Relaxed structures from a DFT study of S on Ta's site at the top of the slip by 1/2[1-11] on (110) in Ta (Im-3m)

They can include metastable forms and reference structures, such as a clean host or a free molecule. Learned potentials proposed many of the starting structures, and made any amorphous part.

A guest at one site (STa107), relaxed in r2SCAN with the slip held:
108
Lattice="7.6326 -5.3971 0 1.9081 10.7941 0 -1.4311 0 21.1746" pbc="T T T"
Ta 0.975 1.392 1.048
Ta 8.554 3.999 1.014
Ta 5.72 -4.037 1.076
Ta 1.919 -1.362 1.051
Ta 4.763 -1.355 1.113
Ta 7.628 -1.359 1.122
Ta 6.663 1.335 1.088
Ta 3.804 1.351 1.109
Ta 2.874 4.066 1.089
Ta 5.739 4.06 1.115
Ta 1.911 6.742 1.101
Ta 4.785 6.754 1.11
S 0.237 -0.225 2.837
Ta 5.683 0.001 3.449
Ta 4.755 2.716 3.447
Ta 7.572 2.669 3.427
Ta 1.927 2.788 3.434
Ta 3.819 5.428 3.447
Ta 2.834 8.132 3.447
Ta 3.789 -2.68 3.459
Ta 6.656 -2.725 3.48
Ta 2.777 0.019 3.453
Ta 0.93 5.421 3.45
Ta 6.725 5.439 3.474
Ta 7.632 -1.375 5.747
Ta 0.914 1.306 5.719
Ta 3.797 1.337 5.742
Ta 5.754 4.06 5.742
Ta 8.609 4.109 5.728
Ta 1.914 6.764 5.746
Ta 5.674 -4.004 5.832
Ta 1.952 -1.391 5.828
Ta 4.775 -1.34 5.76
Ta 6.679 1.34 5.752
Ta 2.871 4.05 5.759
Ta 4.764 6.732 5.76
Ta 3.81 -2.704 8.131
Ta 6.687 -2.682 8.123
Ta 0.003 0.011 8.089
Ta 2.861 -0.001 8.117
Ta 5.728 0.008 8.103
Ta 1.901 2.685 8.084
Ta 4.773 2.69 8.082
Ta 7.639 2.718 8.084
Ta 0.954 5.403 8.088
Ta 3.816 5.378 8.105
Ta 6.68 5.391 8.119
Ta 2.854 8.088 8.123
Ta 5.249 -2.71 10.6
Ta 1.426 0.006 10.588
Ta 4.296 -0.005 10.59
Ta 7.156 -0.004 10.584
Ta 0.486 2.696 10.583
Ta 3.343 2.702 10.572
Ta 6.198 2.698 10.57
Ta 2.384 5.399 10.583
Ta 5.247 5.41 10.592
Ta 8.118 5.386 10.585
Ta 1.421 8.09 10.586
Ta 4.289 8.11 10.602
Ta 3.343 -1.344 12.942
Ta 6.205 -1.35 12.94
Ta 5.25 1.348 12.931
Ta -0.475 1.35 12.932
Ta 2.39 1.353 12.932
Ta 1.432 4.047 12.931
Ta 7.151 4.045 12.927
Ta 4.291 4.05 12.932
Ta 0.474 6.743 12.933
Ta 3.336 6.744 12.941
Ta 6.198 6.746 12.939
Ta 2.384 9.442 12.932
Ta 1.43 0.001 15.25
Ta 0.482 2.7 15.249
Ta 3.341 2.699 15.25
Ta 6.199 2.697 15.245
Ta 8.107 5.394 15.246
Ta 1.429 8.095 15.25
Ta 5.25 -2.699 15.257
Ta 4.295 0.002 15.258
Ta 7.156 0 15.25
Ta 2.385 5.397 15.26
Ta 5.246 5.397 15.252
Ta 4.292 8.097 15.256
Ta 3.341 -1.35 17.601
Ta 6.203 -1.351 17.6
Ta -0.476 1.349 17.585
Ta 2.386 1.348 17.593
Ta 5.245 1.347 17.599
Ta 1.432 4.047 17.601
Ta 7.153 4.046 17.581
Ta 4.289 4.052 17.595
Ta 0.478 6.745 17.594
Ta 6.202 6.747 17.596
Ta 3.341 6.752 17.601
Ta 2.387 9.444 17.592
Ta 5.253 -2.697 19.94
Ta 1.43 0.005 19.925
Ta 4.285 -0.009 19.948
Ta 7.154 -0.004 19.943
Ta 0.487 2.711 19.918
Ta 3.34 2.699 19.941
Ta 6.191 2.683 19.906
Ta 2.393 5.405 19.946
Ta 5.251 5.395 19.934
Ta 8.11 5.4 19.91
Ta 1.426 8.094 19.923
Ta 4.293 8.098 19.934

A guest at one site (STa107), relaxed in r2SCAN with the slip held:
108
Lattice="7.6326 -5.3971 0 1.9081 10.7941 0 -1.4311 0 21.1746" pbc="T T T"
Ta 1.911 -1.295 1.044
Ta 3.747 1.32 1.048
Ta 5.817 -4.062 1.062
Ta 4.787 -1.362 1.057
Ta 7.658 -1.406 1.066
Ta 6.669 1.316 1.072
Ta 5.734 4.034 1.072
Ta 8.557 3.959 1.086
Ta 2.914 4.089 1.097
Ta 1.924 6.726 1.075
Ta 4.804 6.754 1.07
S 0.813 1.513 1.66
Ta 3.826 -2.688 3.405
Ta 2.86 -0.003 3.444
Ta 5.71 -0.015 3.409
Ta 4.759 2.69 3.407
Ta 7.618 2.678 3.433
Ta 0.951 5.397 3.416
Ta 3.831 5.417 3.432
Ta 6.689 5.398 3.407
Ta 2.863 8.107 3.401
Ta 6.679 -2.698 3.455
Ta -0.025 -0.044 3.475
Ta 1.943 2.748 3.512
Ta 5.728 -4.056 5.749
Ta 4.77 -1.353 5.743
Ta 1.906 -1.348 5.74
Ta 6.669 1.339 5.731
Ta 3.814 1.354 5.747
Ta 5.725 4.048 5.736
Ta 1.907 6.75 5.734
Ta 4.781 6.756 5.729
Ta 7.634 -1.35 5.751
Ta 0.955 1.347 5.773
Ta 8.578 4.034 5.765
Ta 2.869 4.067 5.776
Ta 3.819 -2.701 8.087
Ta 6.678 -2.698 8.097
Ta 0.002 0.001 8.103
Ta 2.864 0.001 8.092
Ta 5.721 -0.003 8.089
Ta 1.909 2.703 8.108
Ta 4.771 2.699 8.094
Ta 7.633 2.7 8.091
Ta 0.948 5.397 8.092
Ta 3.816 5.396 8.092
Ta 6.68 5.394 8.094
Ta 2.863 8.097 8.089
Ta 5.244 -2.701 10.575
Ta 1.435 0.001 10.58
Ta 4.295 0.001 10.573
Ta 7.155 -0.003 10.578
Ta 0.475 2.697 10.586
Ta 3.344 2.701 10.583
Ta 6.203 2.699 10.577
Ta 2.382 5.398 10.581
Ta 5.246 5.397 10.577
Ta 8.109 5.396 10.584
Ta 1.432 8.096 10.581
Ta 4.291 8.097 10.57
Ta 6.205 -1.353 12.93
Ta 3.338 -1.35 12.913
Ta 2.384 1.35 12.931
Ta -0.478 1.35 12.929
Ta 5.253 1.352 12.928
Ta 4.294 4.048 12.922
Ta 7.15 4.042 12.927
Ta 1.437 4.052 12.931
Ta 0.478 6.744 12.923
Ta 3.335 6.745 12.925
Ta 6.202 6.747 12.927
Ta 2.38 9.448 12.929
Ta 5.24 -2.693 15.245
Ta 1.435 -0.005 15.243
Ta 4.296 0.004 15.228
Ta 7.16 0.004 15.248
Ta 3.346 2.702 15.246
Ta 5.243 5.395 15.244
Ta 8.106 5.397 15.246
Ta 1.429 8.09 15.247
Ta 4.289 8.093 15.229
Ta 0.477 2.698 15.251
Ta 6.206 2.702 15.258
Ta 2.385 5.394 15.26
Ta 3.342 -1.35 17.554
Ta 6.221 -1.343 17.572
Ta -0.477 1.347 17.607
Ta 2.386 1.37 17.567
Ta 5.245 1.351 17.587
Ta 1.424 4.036 17.607
Ta 4.291 4.051 17.604
Ta 7.163 4.058 17.607
Ta 0.476 6.746 17.606
Ta 3.34 6.748 17.589
Ta 6.201 6.727 17.57
Ta 2.367 9.435 17.566
Ta 5.196 -2.659 19.834
Ta 1.485 -0.039 19.829
Ta 4.299 0.016 19.919
Ta 7.143 -0.025 19.94
Ta 3.31 2.681 19.941
Ta 6.192 2.692 19.922
Ta 2.391 5.406 19.929
Ta 5.273 5.415 19.942
Ta 1.442 8.125 19.941
Ta 4.288 8.083 19.921
Ta 6.239 -5.36 19.955
Ta 0.447 2.649 19.958

A guest at one site (STa107), relaxed in r2SCAN with the slip held:
108
Lattice="7.6326 -5.3971 0 1.9081 10.7941 0 -1.4311 0 21.1746" pbc="T T T"
Ta 5.727 -4.048 1.083
Ta 4.8 -1.37 1.129
Ta 1.919 -1.333 1.062
Ta 7.632 -1.348 1.081
Ta 3.804 1.334 1.063
Ta 6.659 1.334 1.07
Ta 0.922 1.373 1.129
Ta 2.856 4.029 1.071
Ta 5.73 4.051 1.084
Ta 8.606 4.06 1.071
Ta 1.905 6.741 1.084
Ta 4.778 6.765 1.07
Ta 3.808 -2.699 3.429
Ta 0.003 -0.008 3.43
Ta 2.862 -0.001 3.403
Ta 5.72 0.008 3.43
Ta 1.917 2.7 3.429
Ta 4.768 2.698 3.419
Ta 7.632 2.698 3.419
Ta 0.95 5.396 3.422
Ta 3.816 5.397 3.414
Ta 6.681 5.399 3.424
Ta 2.865 8.094 3.416
Ta 6.679 -2.697 3.453
Ta 4.773 -1.352 5.743
Ta 1.908 -1.347 5.74
Ta 3.817 1.348 5.743
Ta 6.681 1.347 5.745
Ta 0.951 1.353 5.743
Ta 2.862 4.046 5.744
Ta 5.723 4.044 5.74
Ta 8.585 4.05 5.744
Ta 4.77 6.749 5.742
Ta 1.909 6.75 5.739
Ta 5.722 -4.051 5.755
Ta 7.635 -1.348 5.754
Ta 3.811 -2.698 8.096
Ta 6.679 -2.698 8.099
Ta 0.003 0.003 8.094
Ta 2.866 0.001 8.098
Ta 5.724 0.001 8.096
Ta 1.911 2.696 8.098
Ta 4.772 2.699 8.098
Ta 7.634 2.697 8.098
Ta 0.955 5.393 8.094
Ta 3.815 5.397 8.1
Ta 6.676 5.397 8.096
Ta 2.858 8.097 8.097
Ta 5.247 -2.699 10.581
Ta 1.427 -0.001 10.582
Ta 4.29 -0.003 10.586
Ta 7.158 0 10.584
Ta 0.482 2.698 10.584
Ta 3.343 2.698 10.583
Ta 6.2 2.7 10.582
Ta 2.387 5.397 10.581
Ta 5.246 5.401 10.586
Ta 8.11 5.396 10.584
Ta 1.43 8.095 10.583
Ta 4.291 8.098 10.583
Ta 3.343 -1.352 12.937
Ta 6.204 -1.346 12.925
Ta 2.385 1.347 12.94
Ta 5.249 1.347 12.936
Ta -0.48 1.352 12.937
Ta 1.431 4.045 12.938
Ta 4.293 4.044 12.941
Ta 7.153 4.05 12.936
Ta 0.479 6.75 12.941
Ta 3.339 6.748 12.937
Ta 6.199 6.745 12.926
Ta 2.384 9.446 12.937
Ta 5.246 -2.7 15.227
Ta 1.431 0.001 15.277
Ta 4.29 0.008 15.251
Ta 7.153 -0.002 15.256
Ta 0.485 2.699 15.251
Ta 3.337 2.7 15.264
Ta 6.202 2.699 15.262
Ta 2.385 5.397 15.266
Ta 5.251 5.398 15.258
Ta 8.114 5.389 15.251
Ta 1.433 8.096 15.261
Ta 4.284 8.094 15.251
Ta 3.372 -1.373 17.551
Ta 6.199 -1.349 17.597
Ta 2.374 1.333 17.618
Ta 5.228 1.337 17.609
Ta -0.507 1.37 17.552
Ta 1.423 4.029 17.61
Ta 4.297 4.053 17.596
Ta 7.175 4.063 17.61
Ta 0.472 6.743 17.596
Ta 6.202 6.745 17.599
Ta 3.346 6.765 17.61
Ta 2.398 9.46 17.617
Ta 5.247 -2.699 19.927
S 1.431 0 19.927
Ta 4.26 -0.012 19.925
Ta 7.143 -0.014 19.926
Ta 0.476 2.669 19.929
Ta 3.368 2.741 19.928
Ta 6.201 2.699 19.927
Ta 2.385 5.397 19.927
Ta 5.26 5.411 19.929
Ta 8.143 5.409 19.929
Ta 1.402 8.053 19.927
Ta 4.295 8.125 19.926

A guest at one site (STa107), relaxed in r2SCAN with the slip held:
108
Lattice="7.6326 -5.3971 0 1.9081 10.7941 0 -1.4311 0 21.1746" pbc="T T T"
Ta 5.719 -4.047 1.083
Ta 4.769 -1.351 1.096
Ta 7.631 -1.354 1.086
Ta 1.913 -1.348 1.083
Ta 3.818 1.35 1.09
Ta 6.677 1.342 1.09
Ta 0.957 1.353 1.068
Ta 5.722 4.046 1.088
Ta 8.584 4.042 1.068
Ta 2.866 4.055 1.089
Ta 1.912 6.751 1.088
Ta 4.771 6.75 1.096
Ta 3.817 -2.699 3.434
Ta 6.697 -2.705 3.428
Ta 0 0 3.389
Ta 2.86 0.017 3.423
Ta 5.724 -0.019 3.448
Ta 1.923 2.728 3.395
Ta 4.771 2.698 3.432
Ta 7.618 2.672 3.398
Ta 0.952 5.397 3.442
Ta 3.813 5.414 3.447
Ta 6.681 5.382 3.419
Ta 2.847 8.103 3.429
Ta 5.713 -4.065 5.718
Ta 1.916 -1.329 5.719
Ta 1 1.376 5.688
Ta 8.545 4.024 5.684
Ta 4.772 -1.376 5.77
Ta 7.65 -1.383 5.782
Ta 6.668 1.292 5.761
Ta 3.828 1.361 5.774
Ta 5.713 4.039 5.772
Ta 2.873 4.102 5.758
Ta 1.892 6.778 5.78
Ta 4.765 6.775 5.769
S 0.02 -0.016 7.549
Ta 6.789 -3.007 8.123
Ta 3.815 -2.696 8.114
Ta 5.708 -0.187 8.135
Ta 2.826 0.096 8.08
Ta 7.542 2.547 8.113
Ta 4.765 2.704 8.125
Ta 1.996 2.863 8.114
Ta 6.71 5.311 8.075
Ta 0.95 5.403 8.135
Ta 3.83 5.587 8.13
Ta 2.752 8.381 8.122
Ta 5.287 -2.681 10.539
Ta 1.383 -0.01 10.522
Ta 8.152 5.418 10.522
Ta 4.252 8.082 10.542
Ta 4.236 -0.014 10.563
Ta 7.132 0.052 10.599
Ta 3.355 2.67 10.614
Ta 6.181 2.716 10.611
Ta 0.509 2.782 10.59
Ta 2.42 5.343 10.596
Ta 5.306 5.408 10.56
Ta 1.398 8.015 10.588
Ta 3.33 -1.363 12.916
Ta 6.189 -1.341 12.923
Ta 2.366 1.322 12.909
Ta 5.228 1.349 12.932
Ta -0.486 1.351 12.887
Ta 1.433 4.044 12.928
Ta 4.308 4.051 12.931
Ta 7.173 4.071 12.905
Ta 3.353 6.74 12.922
Ta 0.476 6.754 12.927
Ta 6.212 6.759 12.915
Ta 2.399 9.44 12.887
Ta 5.248 -2.698 15.233
Ta 1.428 -0.004 15.237
Ta 4.289 -0.004 15.239
Ta 7.152 0.001 15.242
Ta 0.475 2.693 15.232
Ta 3.341 2.69 15.242
Ta 6.199 2.705 15.239
Ta 2.39 5.393 15.244
Ta 5.254 5.402 15.234
Ta 8.113 5.403 15.23
Ta 1.431 8.101 15.234
Ta 4.292 8.097 15.233
Ta 3.34 -1.349 17.585
Ta 6.205 -1.349 17.583
Ta -0.475 1.347 17.572
Ta 2.389 1.35 17.583
Ta 5.249 1.353 17.587
Ta 1.429 4.046 17.58
Ta 4.29 4.049 17.586
Ta 7.155 4.05 17.575
Ta 0.475 6.744 17.581
Ta 3.334 6.745 17.584
Ta 6.2 6.749 17.579
Ta 2.387 9.441 17.574
Ta 5.248 -2.7 19.918
Ta 1.43 0.001 19.917
Ta 4.295 -0.001 19.931
Ta 7.157 -0.001 19.921
Ta 0.477 2.697 19.914
Ta 3.34 2.697 19.926
Ta 6.201 2.699 19.914
Ta 2.385 5.397 19.93
Ta 5.247 5.398 19.919
Ta 8.106 5.396 19.91
Ta 1.43 8.097 19.917
Ta 4.293 8.098 19.925

A guest at one site (STa107), relaxed in r2SCAN with the slip held:
108
Lattice="7.6326 -5.3971 0 1.9081 10.7941 0 -1.4311 0 21.1746" pbc="T T T"
Ta 5.722 -4.057 1.078
Ta 1.902 -1.352 1.102
Ta 4.769 -1.353 1.084
Ta 7.638 -1.341 1.078
Ta 0.956 1.349 1.073
Ta 6.676 1.345 1.103
Ta 3.816 1.354 1.093
Ta 5.723 4.047 1.102
Ta 8.581 4.036 1.078
Ta 2.871 4.063 1.074
Ta 1.91 6.748 1.102
Ta 4.773 6.751 1.106
Ta 6.65 -2.675 3.369
Ta -0.012 -0.031 3.376
Ta 2.882 -0.014 3.408
Ta 5.712 0.001 3.448
Ta 1.931 2.736 3.364
Ta 7.629 2.682 3.438
Ta 0.951 5.397 3.441
Ta 3.826 5.402 3.439
Ta 6.688 5.393 3.443
Ta 3.818 -2.7 3.45
Ta 4.758 2.687 3.455
Ta 2.871 8.106 3.462
S 0.62 1.611 5.153
Ta 5.773 -4.066 5.759
Ta 4.801 -1.373 5.777
Ta 7.646 -1.384 5.767
Ta 1.965 -1.329 5.795
Ta 3.815 1.295 5.782
Ta 6.696 1.322 5.766
Ta 5.755 4.023 5.762
Ta 8.601 3.978 5.761
Ta 2.914 4.058 5.76
Ta 1.942 6.722 5.769
Ta 4.81 6.732 5.767
Ta 3.804 -2.734 8.106
Ta 0.039 0.021 8.081
Ta 5.735 0.045 8.106
Ta 1.88 2.659 8.091
Ta 4.738 2.693 8.087
Ta 7.632 2.704 8.106
Ta 0.948 5.369 8.102
Ta 3.815 5.393 8.103
Ta 6.701 5.402 8.084
Ta 2.868 8.126 8.1
Ta 6.626 -2.65 8.174
Ta 2.917 -0.043 8.175
Ta 5.244 -2.696 10.615
Ta 1.409 -0.012 10.583
Ta 4.299 0.002 10.619
Ta 7.16 0.003 10.588
Ta 0.5 2.709 10.578
Ta 3.337 2.691 10.575
Ta 6.199 2.695 10.574
Ta 2.385 5.397 10.588
Ta 5.248 5.393 10.575
Ta 8.114 5.412 10.567
Ta 1.43 8.1 10.588
Ta 4.288 8.085 10.589
Ta 3.336 -1.352 12.941
Ta 6.204 -1.345 12.939
Ta 2.382 1.347 12.937
Ta -0.473 1.35 12.931
Ta 5.245 1.356 12.932
Ta 1.434 4.048 12.935
Ta 4.292 4.048 12.93
Ta 7.154 4.047 12.929
Ta 0.48 6.749 12.933
Ta 3.337 6.742 12.931
Ta 6.206 6.742 12.929
Ta 2.382 9.444 12.934
Ta 5.247 -2.698 15.249
Ta 1.43 -0.001 15.25
Ta 0.478 2.698 15.249
Ta 5.247 5.394 15.249
Ta 8.108 5.397 15.246
Ta 4.292 0.002 15.252
Ta 7.159 0.002 15.254
Ta 3.342 2.701 15.251
Ta 6.203 2.699 15.252
Ta 2.386 5.398 15.252
Ta 1.429 8.095 15.252
Ta 4.291 8.093 15.253
Ta 6.205 -1.351 17.591
Ta 3.338 -1.349 17.594
Ta -0.479 1.349 17.587
Ta 2.386 1.349 17.594
Ta 5.249 1.349 17.6
Ta 1.434 4.048 17.59
Ta 4.294 4.048 17.592
Ta 7.153 4.046 17.587
Ta 0.477 6.746 17.592
Ta 3.337 6.748 17.599
Ta 6.2 6.747 17.589
Ta 2.382 9.446 17.595
Ta 5.243 -2.696 19.925
Ta 1.434 -0.003 19.933
Ta 4.293 -0.002 19.932
Ta 7.155 0.001 19.93
Ta 0.48 2.698 19.921
Ta 3.344 2.696 19.933
Ta 6.203 2.699 19.935
Ta 2.386 5.397 19.936
Ta 5.244 5.395 19.929
Ta 8.108 5.399 19.92
Ta 1.431 8.098 19.935
Ta 4.291 8.094 19.932

A guest at one site (STa107), relaxed in r2SCAN with the slip held:
108
Lattice="7.6326 -5.3971 0 1.9081 10.7941 0 -1.4311 0 21.1746" pbc="T T T"
Ta 0.989 1.4 1.02
Ta 8.558 3.998 1.028
Ta 5.724 -4.042 1.061
Ta 1.906 -1.352 1.076
Ta 4.754 -1.36 1.113
Ta 7.631 -1.352 1.106
Ta 3.803 1.343 1.114
Ta 6.664 1.327 1.087
Ta 5.737 4.049 1.108
Ta 2.88 4.066 1.087
Ta 1.912 6.753 1.116
Ta 4.78 6.758 1.114
S 7.45 -5.254 2.839
Ta 5.718 -0.032 3.448
Ta 7.608 2.619 3.431
Ta 1.972 2.746 3.426
Ta 4.789 2.685 3.446
Ta 0.972 5.384 3.448
Ta 3.855 5.406 3.449
Ta 6.71 -2.754 3.452
Ta 3.833 -2.712 3.462
Ta 2.796 -0.028 3.472
Ta 6.764 5.385 3.457
Ta 2.869 8.141 3.474
Ta 7.629 -1.372 5.74
Ta 0.927 1.29 5.717
Ta 3.789 1.337 5.74
Ta 5.746 4.06 5.742
Ta 8.622 4.094 5.729
Ta 1.913 6.774 5.744
Ta 5.677 -4.007 5.829
Ta 1.955 -1.39 5.838
Ta 4.776 -1.336 5.759
Ta 6.671 1.34 5.755
Ta 2.867 4.059 5.753
Ta 4.766 6.74 5.76
Ta 3.82 -2.699 8.129
Ta 6.689 -2.692 8.117
Ta 0.004 0.001 8.089
Ta 2.861 0.01 8.122
Ta 5.723 0.006 8.105
Ta 1.904 2.69 8.081
Ta 4.769 2.7 8.08
Ta 7.637 2.708 8.085
Ta 0.951 5.397 8.084
Ta 3.814 5.388 8.101
Ta 6.682 5.389 8.114
Ta 2.851 8.086 8.126
Ta 5.251 -2.707 10.596
Ta 1.425 0.003 10.591
Ta 4.296 -0.01 10.593
Ta 7.158 0.001 10.582
Ta 0.487 2.7 10.58
Ta 3.342 2.697 10.571
Ta 6.197 2.7 10.57
Ta 2.383 5.398 10.58
Ta 5.246 5.405 10.587
Ta 8.116 5.392 10.583
Ta 1.42 8.094 10.588
Ta 4.29 8.105 10.602
Ta 3.342 -1.347 12.942
Ta 6.205 -1.348 12.938
Ta 5.251 1.349 12.931
Ta -0.475 1.352 12.929
Ta 2.391 1.352 12.932
Ta 1.433 4.048 12.929
Ta 4.291 4.048 12.93
Ta 7.151 4.048 12.926
Ta 0.474 6.744 12.933
Ta 3.336 6.742 12.94
Ta 6.197 6.746 12.936
Ta 2.384 9.443 12.933
Ta 7.158 0 15.25
Ta 0.482 2.7 15.246
Ta 3.341 2.697 15.25
Ta 6.199 2.697 15.245
Ta 5.245 5.396 15.249
Ta 8.106 5.396 15.244
Ta 5.251 -2.699 15.252
Ta 1.43 0.001 15.251
Ta 4.296 0.001 15.259
Ta 2.386 5.397 15.259
Ta 1.429 8.096 15.253
Ta 4.292 8.096 15.257
Ta 3.34 -1.352 17.602
Ta 6.204 -1.349 17.595
Ta -0.475 1.35 17.581
Ta 2.386 1.345 17.595
Ta 5.244 1.348 17.599
Ta 1.434 4.05 17.598
Ta 4.29 4.05 17.593
Ta 7.152 4.045 17.581
Ta 0.478 6.749 17.597
Ta 6.201 6.746 17.592
Ta 3.34 6.75 17.602
Ta 2.386 9.444 17.595
Ta 5.253 -2.697 19.925
Ta 1.427 0.001 19.934
Ta 4.283 -0.011 19.947
Ta 7.154 0.002 19.942
Ta 0.489 2.717 19.906
Ta 3.338 2.698 19.941
Ta 6.19 2.684 19.911
Ta 2.394 5.407 19.949
Ta 5.251 5.392 19.927
Ta 8.11 5.397 19.904
Ta 1.428 8.097 19.938
Ta 4.297 8.091 19.935

A guest at one site (STa107), relaxed in r2SCAN with the slip held:
108
Lattice="7.6326 -5.3971 0 1.9081 10.7941 0 -1.4311 0 21.1746" pbc="T T T"
S 0.682 1.559 0.502
Ta 5.793 -4.067 1.106
Ta 4.797 -1.368 1.113
Ta 7.669 -1.392 1.103
Ta 1.935 -1.307 1.131
Ta 3.774 1.305 1.127
Ta 6.685 1.316 1.102
Ta 5.751 4.027 1.097
Ta 8.577 3.962 1.085
Ta 2.932 4.083 1.083
Ta 1.934 6.724 1.097
Ta 4.809 6.746 1.103
Ta 3.812 -2.708 3.435
Ta 0.032 0.027 3.407
Ta 5.732 0.01 3.434
Ta 1.892 2.655 3.406
Ta 4.742 2.683 3.415
Ta 7.622 2.694 3.43
Ta 0.944 5.378 3.413
Ta 3.818 5.41 3.429
Ta 6.695 5.412 3.415
Ta 2.87 8.128 3.414
Ta 6.637 -2.67 3.508
Ta 2.907 -0.032 3.52
Ta 0.957 1.35 5.728
Ta 6.675 1.349 5.748
Ta 2.854 4.039 5.733
Ta 5.721 4.05 5.732
Ta 8.593 4.057 5.735
Ta 1.905 6.749 5.731
Ta 5.728 -4.069 5.76
Ta 1.893 -1.357 5.772
Ta 4.776 -1.354 5.776
Ta 7.646 -1.346 5.762
Ta 3.817 1.371 5.768
Ta 4.771 6.748 5.75
Ta 3.812 -2.703 8.11
Ta 6.675 -2.698 8.096
Ta 0.007 0.002 8.09
Ta 2.87 0.001 8.101
Ta 5.722 -0.003 8.11
Ta 1.909 2.706 8.092
Ta 4.775 2.704 8.096
Ta 7.636 2.7 8.088
Ta 0.95 5.402 8.094
Ta 3.812 5.395 8.088
Ta 6.678 5.389 8.092
Ta 2.859 8.093 8.097
Ta 5.245 -2.692 10.583
Ta 1.431 -0.005 10.577
Ta 4.294 0.002 10.591
Ta 7.158 0 10.584
Ta 0.477 2.693 10.574
Ta 3.345 2.696 10.579
Ta 6.207 2.705 10.579
Ta 2.385 5.392 10.577
Ta 5.245 5.401 10.578
Ta 8.109 5.402 10.575
Ta 1.428 8.094 10.581
Ta 4.288 8.093 10.586
Ta 6.204 -1.35 12.929
Ta 3.337 -1.349 12.935
Ta -0.478 1.349 12.921
Ta 2.387 1.35 12.928
Ta 5.252 1.351 12.937
Ta 1.436 4.048 12.924
Ta 4.295 4.047 12.925
Ta 7.153 4.046 12.922
Ta 0.479 6.746 12.927
Ta 3.336 6.745 12.933
Ta 6.198 6.748 12.928
Ta 2.382 9.446 12.929
Ta 5.243 -2.695 15.245
Ta 1.434 -0.004 15.248
Ta 7.156 0.001 15.248
Ta 0.477 2.698 15.235
Ta 3.341 2.698 15.249
Ta 5.245 5.395 15.245
Ta 8.107 5.398 15.234
Ta 4.293 -0.001 15.251
Ta 6.202 2.697 15.253
Ta 2.388 5.399 15.253
Ta 1.433 8.098 15.25
Ta 4.293 8.094 15.251
Ta 3.341 -1.352 17.59
Ta 6.208 -1.347 17.581
Ta -0.476 1.347 17.566
Ta 5.238 1.341 17.602
Ta 2.382 1.355 17.591
Ta 4.291 4.049 17.599
Ta 7.149 4.036 17.571
Ta 1.439 4.061 17.565
Ta 0.476 6.748 17.599
Ta 6.203 6.738 17.581
Ta 3.346 6.755 17.604
Ta 2.381 9.443 17.594
Ta 5.23 -2.685 19.882
Ta 1.445 -0.012 19.902
Ta 4.282 -0.004 19.946
Ta 7.154 -0.003 19.936
Ta 0.505 2.739 19.859
Ta 3.325 2.686 19.948
Ta 6.192 2.682 19.921
Ta 2.401 5.408 19.92
Ta 5.258 5.398 19.941
Ta 8.088 5.359 19.87
Ta 4.297 8.101 19.948
Ta 1.438 8.109 19.951

A guest at one site (STa107), relaxed in r2SCAN with the slip held:
108
Lattice="7.6326 -5.3971 0 1.9081 10.7941 0 -1.4311 0 21.1746" pbc="T T T"
Ta 5.718 -4.06 1.096
Ta 1.948 -1.308 1.057
Ta 7.639 -1.334 1.095
Ta 3.787 1.296 1.055
Ta 6.649 1.329 1.074
Ta 2.851 4.023 1.074
Ta 5.728 4.056 1.088
Ta 8.611 4.067 1.074
Ta 1.901 6.741 1.088
Ta 4.781 6.777 1.074
Ta 4.823 -1.386 1.179
Ta 0.901 1.389 1.172
Ta 0 -0.016 3.445
Ta 2.863 -0.001 3.412
Ta 1.924 2.704 3.444
Ta 4.764 2.688 3.41
Ta 7.63 2.7 3.417
Ta 0.954 5.4 3.431
Ta 3.815 5.397 3.413
Ta 6.676 5.397 3.433
Ta 2.87 8.103 3.409
Ta 3.8 -2.706 3.451
Ta 6.683 -2.7 3.465
Ta 5.725 0.018 3.45
Ta 1.908 -1.347 5.743
Ta 3.818 1.348 5.745
Ta 0.948 1.354 5.747
Ta 2.865 4.049 5.747
Ta 5.722 4.042 5.741
Ta 8.582 4.048 5.747
Ta 4.767 6.745 5.749
Ta 1.91 6.752 5.739
Ta 5.718 -4.053 5.764
Ta 4.776 -1.354 5.752
Ta 7.638 -1.345 5.764
Ta 6.685 1.35 5.75
Ta 3.812 -2.696 8.099
Ta 6.676 -2.698 8.107
Ta 0.003 0.005 8.09
Ta 2.866 0 8.097
Ta 5.725 0.001 8.098
Ta 1.91 2.693 8.094
Ta 4.774 2.698 8.095
Ta 7.635 2.699 8.099
Ta 0.958 5.392 8.097
Ta 3.814 5.395 8.103
Ta 6.673 5.399 8.099
Ta 2.858 8.096 8.094
Ta 5.247 -2.699 10.59
Ta 1.426 -0.002 10.573
Ta 4.292 -0.004 10.583
Ta 7.157 0.005 10.586
Ta 0.481 2.701 10.581
Ta 3.343 2.695 10.574
Ta 6.201 2.702 10.582
Ta 2.387 5.397 10.581
Ta 5.247 5.398 10.589
Ta 8.109 5.397 10.579
Ta 1.431 8.096 10.576
Ta 4.291 8.095 10.579
Ta 3.342 -1.351 12.931
Ta 6.204 -1.35 12.936
Ta 5.248 1.344 12.93
Ta -0.479 1.35 12.928
Ta 2.387 1.35 12.917
Ta 1.43 4.048 12.931
Ta 4.295 4.048 12.932
Ta 7.152 4.051 12.93
Ta 0.474 6.748 12.933
Ta 3.341 6.749 12.932
Ta 6.202 6.746 12.938
Ta 2.382 9.443 12.916
Ta 5.249 -2.702 15.249
Ta 1.433 -0.001 15.222
Ta 0.482 2.7 15.244
Ta 3.348 2.717 15.229
Ta 8.113 5.392 15.245
Ta 1.422 8.081 15.231
Ta 4.29 0.003 15.252
Ta 7.147 -0.01 15.263
Ta 6.199 2.698 15.256
Ta 2.384 5.4 15.258
Ta 5.255 5.406 15.264
Ta 4.289 8.095 15.253
Ta 2.417 1.394 17.518
Ta 2.359 9.401 17.527
Ta 3.344 -1.356 17.57
Ta 6.187 -1.361 17.61
Ta 5.235 1.341 17.611
Ta -0.482 1.354 17.556
Ta 1.43 4.046 17.602
Ta 4.308 4.062 17.587
Ta 7.165 4.051 17.605
Ta 0.464 6.73 17.587
Ta 3.342 6.755 17.613
Ta 6.209 6.757 17.612
S 1.229 0.16 19.348
Ta 7.155 -0.031 19.941
Ta 0.509 2.642 19.943
Ta 3.4 2.737 19.922
Ta 6.221 2.684 19.939
Ta 2.406 5.38 19.938
Ta 5.282 5.403 19.945
Ta 8.186 5.385 19.948
Ta 1.414 8.02 19.924
Ta 5.266 -2.713 19.955
Ta 2.399 -2.648 19.965
Ta 4.241 -0.034 19.964
